Relaxed structures from a DFT study of Fe on Al's site at the threading edge (a-type) dislocation in AlN (P63mc)

They can include metastable forms and reference structures, such as a clean host or a free molecule. Learned potentials proposed many of the starting structures, and made any amorphous part.

The defect in the perfect supercell (Al335FeN336, charge +1, net moment 4 μB), relaxed in r2SCAN:
672
Lattice="17.088 -18.8346 0 20.1949 18.8346 0 0 0 9.9566" pbc="T T T"
N 17.088 -17.041 1.842
N 15.528 -14.345 1.889
N 18.648 -14.345 1.889
N 21.75 -14.349 1.886
N 10.873 -11.659 1.884
N 13.979 -11.658 1.886
N 17.088 -11.66 1.887
N 20.197 -11.658 1.885
N 23.303 -11.659 1.884
N 9.32 -8.968 1.883
N 12.427 -8.968 1.884
N 15.534 -8.969 1.884
N 18.642 -8.969 1.884
N 21.749 -8.968 1.883
N 24.856 -8.968 1.882
N 7.767 -6.278 1.883
N 10.874 -6.278 1.883
N 13.981 -6.278 1.883
N 17.088 -6.278 1.883
N 20.195 -6.278 1.882
N 23.302 -6.278 1.882
N 26.409 -6.278 1.882
N 29.516 -6.278 1.882
N 6.213 -3.588 1.884
N 9.32 -3.587 1.883
N 12.427 -3.587 1.882
N 15.534 -3.588 1.882
N 18.641 -3.588 1.881
N 21.748 -3.587 1.881
N 24.856 -3.587 1.882
N 27.963 -3.587 1.883
N 31.07 -3.588 1.884
N 1.554 -0.905 1.889
N 4.659 -0.896 1.887
N 7.767 -0.896 1.884
N 10.874 -0.897 1.882
N 13.981 -0.897 1.881
N 17.088 -0.897 1.881
N 20.195 -0.897 1.881
N 23.302 -0.897 1.881
N 26.409 -0.897 1.882
N 29.516 -0.896 1.884
N 32.623 -0.896 1.887
N 35.729 -0.905 1.889
N 3.114 1.797 1.889
N 6.216 1.795 1.886
N 9.322 1.794 1.883
N 12.428 1.794 1.882
N 15.535 1.794 1.881
N 18.642 1.794 1.881
N 21.748 1.794 1.881
N 24.855 1.794 1.882
N 27.961 1.794 1.883
N 31.067 1.795 1.886
N 34.168 1.797 1.889
N 7.768 4.485 1.884
N 10.875 4.485 1.882
N 13.981 4.484 1.881
N 17.088 4.484 1.881
N 20.195 4.484 1.881
N 23.302 4.484 1.881
N 26.408 4.485 1.882
N 29.515 4.485 1.884
N 32.621 4.485 1.887
N 9.322 7.176 1.882
N 12.428 7.175 1.882
N 15.535 7.175 1.881
N 18.642 7.175 1.881
N 21.748 7.175 1.882
N 24.855 7.175 1.882
N 27.961 7.175 1.883
N 10.875 9.866 1.882
N 13.981 9.865 1.882
N 17.088 9.865 1.882
N 20.195 9.865 1.883
N 23.302 9.865 1.883
N 26.408 9.866 1.883
N 15.534 12.555 1.883
N 18.642 12.555 1.884
N 21.748 12.555 1.884
N 24.855 12.555 1.884
N 17.088 15.244 1.886
N 20.195 15.245 1.887
N 23.302 15.244 1.886
Al 13.969 -15.24 2.483
Al 17.088 -15.193 2.468
Al 20.207 -15.24 2.483
Al 12.422 -12.551 2.476
Al 21.754 -12.55 2.475
Al 15.529 -12.539 2.479
Al 18.647 -12.539 2.479
Al 10.872 -9.863 2.473
Al 13.979 -9.859 2.474
Al 17.088 -9.858 2.474
Al 20.198 -9.858 2.474
Al 23.305 -9.862 2.473
Al 26.41 -9.865 2.472
Al 9.321 -7.174 2.472
Al 12.427 -7.172 2.472
Al 15.534 -7.171 2.472
Al 18.642 -7.171 2.472
Al 21.75 -7.171 2.472
Al 24.856 -7.173 2.471
Al 27.962 -7.176 2.471
Al 4.665 -4.49 2.474
Al 7.77 -4.486 2.473
Al 10.876 -4.484 2.472
Al 13.982 -4.482 2.471
Al 17.088 -4.482 2.471
Al 20.195 -4.482 2.471
Al 23.301 -4.483 2.471
Al 26.407 -4.484 2.471
Al 29.513 -4.487 2.472
Al 3.119 -1.807 2.479
Al 6.22 -1.797 2.474
Al 9.324 -1.794 2.472
Al 12.43 -1.793 2.471
Al 15.535 -1.793 2.471
Al 18.642 -1.793 2.47
Al 21.748 -1.793 2.47
Al 24.853 -1.794 2.471
Al 27.958 -1.795 2.472
Al 31.062 -1.798 2.474
Al 34.164 -1.807 2.479
Al 1.6 0.87 2.468
Al 4.678 0.893 2.479
Al 7.775 0.896 2.474
Al 10.878 0.897 2.472
Al 13.983 0.897 2.471
Al 17.089 0.897 2.47
Al 20.194 0.897 2.47
Al 23.3 0.897 2.471
Al 26.405 0.896 2.472
Al 29.508 0.896 2.474
Al 32.605 0.893 2.479
Al 35.683 0.87 2.469
Al 6.222 3.59 2.475
Al 9.325 3.588 2.473
Al 12.43 3.588 2.471
Al 15.535 3.587 2.47
Al 18.641 3.587 2.47
Al 21.747 3.587 2.47
Al 24.853 3.587 2.471
Al 27.958 3.588 2.473
Al 31.061 3.59 2.476
Al 7.772 6.281 2.473
Al 10.877 6.279 2.471
Al 13.982 6.277 2.471
Al 17.088 6.277 2.471
Al 20.194 6.277 2.471
Al 23.301 6.277 2.471
Al 26.406 6.278 2.472
Al 29.512 6.28 2.473
Al 12.428 8.968 2.471
Al 15.534 8.967 2.471
Al 18.641 8.966 2.471
Al 21.748 8.966 2.472
Al 24.855 8.967 2.472
Al 27.961 8.969 2.472
Al 13.979 11.657 2.472
Al 17.086 11.655 2.473
Al 20.195 11.654 2.473
Al 23.303 11.655 2.473
Al 26.41 11.657 2.473
Al 15.53 14.344 2.474
Al 18.639 14.342 2.475
Al 21.75 14.342 2.476
Al 20.195 17.027 2.484
N 17.088 -15.257 4.363
N 13.981 -15.247 4.381
N 20.195 -15.247 4.38
N 12.428 -12.556 4.375
N 15.535 -12.558 4.378
N 18.641 -12.558 4.378
N 21.748 -12.556 4.375
N 10.874 -9.866 4.373
N 13.981 -9.866 4.374
N 17.088 -9.866 4.374
N 20.195 -9.866 4.374
N 23.302 -9.866 4.372
N 26.409 -9.866 4.371
N 9.321 -7.175 4.372
N 12.428 -7.175 4.372
N 15.535 -7.175 4.372
N 18.641 -7.175 4.372
N 21.748 -7.175 4.372
N 24.855 -7.175 4.371
N 27.962 -7.175 4.371
N 4.66 -4.484 4.374
N 7.767 -4.484 4.372
N 10.874 -4.484 4.372
N 13.981 -4.484 4.371
N 17.088 -4.484 4.371
N 20.195 -4.484 4.371
N 23.302 -4.484 4.371
N 26.409 -4.484 4.371
N 29.516 -4.484 4.372
N 3.106 -1.792 4.378
N 6.213 -1.793 4.374
N 9.321 -1.794 4.372
N 12.428 -1.794 4.371
N 15.535 -1.794 4.37
N 18.641 -1.794 4.37
N 21.748 -1.794 4.37
N 24.855 -1.794 4.371
N 27.962 -1.794 4.372
N 31.07 -1.793 4.374
N 34.177 -1.792 4.378
N 1.544 0.902 4.363
N 4.658 0.897 4.378
N 7.767 0.897 4.374
N 10.874 0.897 4.372
N 13.981 0.897 4.37
N 17.088 0.897 4.37
N 20.195 0.897 4.37
N 23.302 0.897 4.37
N 26.409 0.897 4.372
N 29.516 0.897 4.374
N 32.625 0.897 4.378
N 35.739 0.902 4.363
N 6.214 3.587 4.375
N 9.321 3.587 4.372
N 12.428 3.587 4.371
N 15.535 3.587 4.37
N 18.642 3.587 4.37
N 21.748 3.587 4.37
N 24.855 3.587 4.371
N 27.962 3.587 4.372
N 31.069 3.588 4.375
N 7.767 6.278 4.373
N 10.874 6.278 4.371
N 13.981 6.278 4.37
N 17.088 6.278 4.37
N 20.195 6.278 4.37
N 23.302 6.278 4.371
N 26.409 6.278 4.372
N 29.516 6.278 4.373
N 12.428 8.969 4.371
N 15.534 8.969 4.371
N 18.641 8.969 4.371
N 21.748 8.969 4.371
N 24.855 8.969 4.372
N 27.962 8.969 4.372
N 13.981 11.66 4.372
N 17.088 11.66 4.372
N 20.195 11.66 4.373
N 23.302 11.66 4.373
N 26.409 11.66 4.372
N 15.535 14.351 4.374
N 18.641 14.35 4.375
N 21.748 14.35 4.375
N 20.195 17.041 4.381
Al 17.088 -17.041 4.97
Al 15.528 -14.345 4.964
Al 18.648 -14.345 4.963
Al 21.757 -14.345 4.966
Al 10.87 -11.656 4.963
Al 13.977 -11.654 4.965
Al 17.088 -11.652 4.966
Al 20.2 -11.654 4.965
Al 23.306 -11.656 4.962
Al 9.319 -8.968 4.962
Al 12.426 -8.966 4.962
Al 15.534 -8.964 4.963
Al 18.643 -8.964 4.963
Al 21.751 -8.965 4.962
Al 24.857 -8.967 4.961
Al 7.768 -6.279 4.962
Al 10.874 -6.277 4.961
Al 13.981 -6.276 4.961
Al 17.088 -6.275 4.961
Al 20.196 -6.276 4.961
Al 23.302 -6.276 4.96
Al 26.409 -6.278 4.96
Al 29.515 -6.28 4.961
Al 6.217 -3.59 4.963
Al 9.323 -3.588 4.961
Al 12.429 -3.587 4.96
Al 15.535 -3.586 4.96
Al 18.642 -3.586 4.96
Al 21.748 -3.586 4.96
Al 24.854 -3.587 4.96
Al 27.96 -3.588 4.961
Al 31.066 -3.59 4.963
Al 1.555 -0.905 4.964
Al 4.666 -0.9 4.966
Al 7.771 -0.898 4.963
Al 10.877 -0.897 4.961
Al 13.982 -0.896 4.96
Al 17.088 -0.896 4.96
Al 20.195 -0.896 4.96
Al 23.301 -0.897 4.96
Al 26.406 -0.897 4.961
Al 29.511 -0.898 4.963
Al 32.616 -0.9 4.967
Al 35.728 -0.905 4.964
Al 3.115 1.797 4.964
Al 6.221 1.795 4.965
Al 9.325 1.794 4.962
Al 12.43 1.794 4.96
Al 15.536 1.794 4.96
Al 18.642 1.794 4.959
Al 21.747 1.794 4.96
Al 24.853 1.794 4.96
Al 27.958 1.794 4.962
Al 31.062 1.795 4.965
Al 34.168 1.797 4.964
Al 7.773 4.487 4.962
Al 10.877 4.485 4.961
Al 13.983 4.484 4.96
Al 17.088 4.484 4.96
Al 20.194 4.484 4.96
Al 23.3 4.484 4.96
Al 26.406 4.485 4.961
Al 29.51 4.486 4.963
Al 32.614 4.489 4.966
Al 9.324 7.176 4.961
Al 12.429 7.175 4.96
Al 15.535 7.174 4.96
Al 18.641 7.173 4.96
Al 21.748 7.173 4.96
Al 24.854 7.174 4.961
Al 27.959 7.176 4.961
Al 10.875 9.866 4.96
Al 13.981 9.864 4.96
Al 17.087 9.863 4.961
Al 20.194 9.862 4.961
Al 23.302 9.863 4.961
Al 26.408 9.865 4.961
Al 15.533 12.553 4.962
Al 18.64 12.551 4.963
Al 21.749 12.551 4.963
Al 24.856 12.553 4.962
Al 17.086 15.24 4.965
Al 20.195 15.237 4.966
Al 23.304 15.241 4.965
N 17.088 -17.041 6.883
N 15.538 -14.353 6.869
N 18.638 -14.353 6.869
N 21.748 -14.35 6.865
N 10.874 -11.659 6.863
N 13.981 -11.66 6.864
N 17.088 -11.66 6.866
N 20.195 -11.66 6.864
N 23.302 -11.659 6.862
N 9.32 -8.969 6.861
N 12.427 -8.969 6.862
N 15.534 -8.969 6.862
N 18.642 -8.969 6.862
N 21.749 -8.969 6.861
N 24.856 -8.969 6.861
N 7.767 -6.278 6.861
N 10.874 -6.278 6.861
N 13.981 -6.278 6.861
N 17.088 -6.278 6.861
N 20.195 -6.278 6.86
N 23.302 -6.278 6.86
N 26.409 -6.278 6.86
N 29.516 -6.278 6.861
N 6.213 -3.587 6.863
N 9.32 -3.587 6.861
N 12.427 -3.587 6.86
N 15.534 -3.588 6.86
N 18.641 -3.588 6.86
N 21.748 -3.587 6.86
N 24.856 -3.587 6.86
N 27.963 -3.587 6.861
N 31.07 -3.587 6.862
N 1.552 -0.892 6.87
N 4.66 -0.896 6.866
N 7.767 -0.896 6.862
N 10.874 -0.897 6.861
N 13.981 -0.897 6.86
N 17.088 -0.897 6.859
N 20.195 -0.897 6.859
N 23.302 -0.897 6.86
N 26.409 -0.897 6.861
N 29.516 -0.897 6.862
N 32.623 -0.896 6.866
N 35.73 -0.892 6.87
N 3.103 1.793 6.869
N 6.213 1.794 6.864
N 9.321 1.794 6.861
N 12.428 1.794 6.86
N 15.535 1.794 6.859
N 18.642 1.794 6.859
N 21.748 1.794 6.859
N 24.855 1.794 6.86
N 27.962 1.794 6.861
N 31.07 1.795 6.864
N 34.18 1.793 6.87
N 7.768 4.485 6.862
N 10.875 4.485 6.86
N 13.981 4.484 6.86
N 17.088 4.484 6.859
N 20.195 4.484 6.859
N 23.302 4.484 6.86
N 26.408 4.485 6.861
N 29.515 4.485 6.862
N 32.623 4.484 6.865
N 9.321 7.175 6.861
N 12.428 7.175 6.86
N 15.535 7.175 6.86
N 18.642 7.175 6.86
N 21.748 7.175 6.86
N 24.855 7.175 6.86
N 27.962 7.175 6.861
N 10.875 9.866 6.86
N 13.981 9.866 6.86
N 17.088 9.866 6.861
N 20.195 9.865 6.861
N 23.302 9.866 6.861
N 26.408 9.866 6.861
N 15.535 12.556 6.861
N 18.642 12.556 6.862
N 21.748 12.556 6.862
N 24.855 12.556 6.862
N 17.089 15.247 6.864
N 20.195 15.248 6.865
N 23.301 15.248 6.864
Al 17.088 -15.238 7.443
Al 26.41 -9.865 7.45
Al 21.749 -7.172 7.45
Al 24.856 -7.174 7.45
Al 27.962 -7.176 7.45
Al 10.876 -4.484 7.45
Al 13.982 -4.483 7.45
Al 17.088 -4.482 7.449
Al 20.195 -4.482 7.449
Al 23.301 -4.483 7.449
Al 26.407 -4.484 7.45
Al 12.429 -1.793 7.449
Al 15.535 -1.793 7.449
Al 18.642 -1.793 7.449
Al 21.748 -1.793 7.449
Al 24.853 -1.794 7.449
Al 1.561 0.893 7.443
Al 10.878 0.897 7.45
Al 13.983 0.897 7.449
Al 17.089 0.897 7.449
Al 20.194 0.897 7.449
Al 23.3 0.897 7.449
Al 26.405 0.897 7.45
Al 35.722 0.893 7.443
Al 12.43 3.588 7.449
Al 15.535 3.587 7.449
Al 18.641 3.587 7.449
Al 21.747 3.587 7.449
Al 24.853 3.587 7.449
Al 10.876 6.279 7.45
Al 13.982 6.278 7.449
Al 17.088 6.277 7.449
Al 20.194 6.277 7.449
Al 23.301 6.277 7.449
Al 26.407 6.278 7.45
Al 12.428 8.968 7.449
Al 15.534 8.967 7.449
Al 18.641 8.966 7.45
Al 21.748 8.966 7.45
Al 24.855 8.967 7.45
Al 13.98 11.657 7.45
Al 13.973 -15.243 7.454
Al 20.203 -15.242 7.453
Al 12.423 -12.552 7.453
Al 21.753 -12.551 7.453
Al 15.533 -12.546 7.454
Al 18.644 -12.546 7.454
Al 10.872 -9.863 7.451
Al 13.979 -9.86 7.452
Al 17.088 -9.859 7.453
Al 20.197 -9.86 7.451
Al 23.304 -9.863 7.451
Al 9.321 -7.175 7.45
Al 12.427 -7.172 7.45
Al 15.535 -7.171 7.451
Al 18.642 -7.171 7.45
Al 4.664 -4.489 7.452
Al 7.77 -4.486 7.451
Al 29.513 -4.486 7.451
Al 3.115 -1.8 7.454
Al 6.22 -1.797 7.453
Al 9.324 -1.794 7.451
Al 27.959 -1.795 7.451
Al 31.063 -1.797 7.453
Al 34.168 -1.801 7.454
Al 4.67 0.894 7.454
Al 7.773 0.896 7.451
Al 29.51 0.896 7.451
Al 32.613 0.893 7.454
Al 6.221 3.589 7.453
Al 9.325 3.588 7.451
Al 27.958 3.588 7.451
Al 31.062 3.589 7.453
Al 7.771 6.28 7.451
Al 29.512 6.28 7.451
Al 27.961 8.969 7.45
Al 17.087 11.656 7.451
Al 20.195 11.655 7.451
Al 23.303 11.656 7.451
Al 26.41 11.658 7.451
Al 15.531 14.346 7.451
Al 18.639 14.344 7.453
Al 21.75 14.344 7.453
Al 20.195 17.032 7.454
N 26.409 -9.866 9.35
N 21.749 -7.174 9.35
N 24.855 -7.175 9.349
N 27.962 -7.175 9.349
N 10.874 -4.484 9.35
N 13.981 -4.484 9.349
N 17.088 -4.484 9.349
N 20.195 -4.484 9.349
N 23.302 -4.484 9.349
N 26.408 -4.484 9.349
N 12.428 -1.794 9.349
N 15.535 -1.794 9.349
N 18.641 -1.794 9.348
N 21.748 -1.794 9.348
N 24.855 -1.794 9.349
N 10.875 0.897 9.35
N 13.981 0.897 9.349
N 17.088 0.897 9.348
N 20.195 0.897 9.348
N 23.301 0.897 9.349
N 26.408 0.897 9.35
N 12.428 3.587 9.349
N 15.535 3.587 9.348
N 18.642 3.587 9.348
N 21.748 3.587 9.348
N 24.855 3.587 9.349
N 10.874 6.278 9.349
N 13.981 6.278 9.349
N 17.088 6.278 9.349
N 20.195 6.278 9.349
N 23.302 6.278 9.349
N 26.409 6.278 9.35
N 12.427 8.969 9.349
N 15.534 8.969 9.349
N 18.641 8.969 9.349
N 21.748 8.969 9.35
N 24.856 8.969 9.35
N 13.98 11.659 9.35
N 13.978 -15.245 9.355
N 17.088 -15.21 9.377
N 20.198 -15.245 9.355
N 12.427 -12.555 9.353
N 15.532 -12.55 9.354
N 18.644 -12.55 9.354
N 21.749 -12.555 9.353
N 10.874 -9.865 9.351
N 13.98 -9.863 9.351
N 17.088 -9.865 9.353
N 20.196 -9.863 9.351
N 23.302 -9.865 9.35
N 9.321 -7.175 9.35
N 12.428 -7.174 9.35
N 15.535 -7.174 9.35
N 18.641 -7.174 9.35
N 4.662 -4.486 9.351
N 7.768 -4.484 9.351
N 29.515 -4.485 9.35
N 3.11 -1.799 9.354
N 6.214 -1.794 9.353
N 9.321 -1.794 9.35
N 27.962 -1.794 9.35
N 31.068 -1.794 9.353
N 34.173 -1.799 9.354
N 1.585 0.879 9.377
N 4.667 0.897 9.354
N 7.77 0.896 9.351
N 29.513 0.896 9.351
N 32.616 0.897 9.354
N 35.698 0.879 9.377
N 6.216 3.588 9.353
N 9.322 3.587 9.35
N 27.961 3.587 9.351
N 31.067 3.588 9.353
N 7.768 6.279 9.351
N 29.515 6.278 9.351
N 27.962 8.969 9.35
N 17.087 11.659 9.351
N 20.195 11.659 9.351
N 23.302 11.659 9.351
N 26.41 11.659 9.35
N 15.532 14.348 9.351
N 18.64 14.349 9.353
N 21.749 14.349 9.353
N 20.195 17.037 9.355
Fe 17.088 -17.041 9.93
Al 21.762 -14.342 9.943
Al 10.869 -11.655 9.941
Al 17.088 -11.65 9.943
Al 23.308 -11.655 9.941
Al 13.973 -11.648 9.942
Al 20.203 -11.648 9.942
Al 9.319 -8.967 9.94
Al 12.425 -8.964 9.94
Al 15.534 -8.963 9.941
Al 18.643 -8.963 9.941
Al 21.752 -8.964 9.94
Al 24.858 -8.967 9.939
Al 7.768 -6.279 9.94
Al 10.874 -6.277 9.939
Al 13.981 -6.275 9.939
Al 17.088 -6.275 9.939
Al 20.196 -6.275 9.939
Al 23.303 -6.276 9.939
Al 26.409 -6.278 9.939
Al 29.514 -6.28 9.939
Al 6.218 -3.591 9.941
Al 9.323 -3.588 9.94
Al 12.429 -3.586 9.939
Al 15.535 -3.586 9.938
Al 18.642 -3.586 9.938
Al 21.748 -3.586 9.938
Al 24.854 -3.587 9.938
Al 27.96 -3.589 9.939
Al 31.065 -3.591 9.941
Al 4.668 -0.901 9.944
Al 7.773 -0.898 9.941
Al 10.877 -0.897 9.939
Al 13.983 -0.896 9.938
Al 17.089 -0.896 9.938
Al 20.195 -0.896 9.938
Al 23.3 -0.897 9.938
Al 26.406 -0.897 9.939
Al 29.51 -0.899 9.941
Al 32.615 -0.901 9.944
Al 6.227 1.795 9.942
Al 9.327 1.794 9.94
Al 12.431 1.794 9.938
Al 15.536 1.794 9.938
Al 18.642 1.794 9.938
Al 21.747 1.794 9.938
Al 24.852 1.794 9.938
Al 27.956 1.794 9.94
Al 31.056 1.795 9.942
Al 7.774 4.487 9.941
Al 10.878 4.485 9.939
Al 13.983 4.484 9.938
Al 17.088 4.484 9.938
Al 20.194 4.484 9.938
Al 23.3 4.484 9.938
Al 26.405 4.485 9.939
Al 29.509 4.487 9.941
Al 32.609 4.492 9.943
Al 9.324 7.177 9.939
Al 12.429 7.175 9.938
Al 15.535 7.174 9.938
Al 18.641 7.173 9.938
Al 21.748 7.173 9.938
Al 24.854 7.174 9.939
Al 27.959 7.176 9.94
Al 10.875 9.866 9.939
Al 13.981 9.864 9.939
Al 17.087 9.862 9.939
Al 20.194 9.862 9.939
Al 23.302 9.862 9.939
Al 26.408 9.864 9.939
Al 18.64 12.549 9.941
Al 21.749 12.549 9.941
Al 15.532 12.551 9.94
Al 24.857 12.552 9.94
Al 17.082 15.235 9.942
Al 20.195 15.231 9.943
Al 23.307 15.235 9.943
Al 15.504 -14.326 9.953
Al 18.672 -14.326 9.953
Al 1.559 -0.936 9.953
Al 35.724 -0.936 9.953
Al 3.143 1.809 9.953
Al 34.14 1.808 9.953
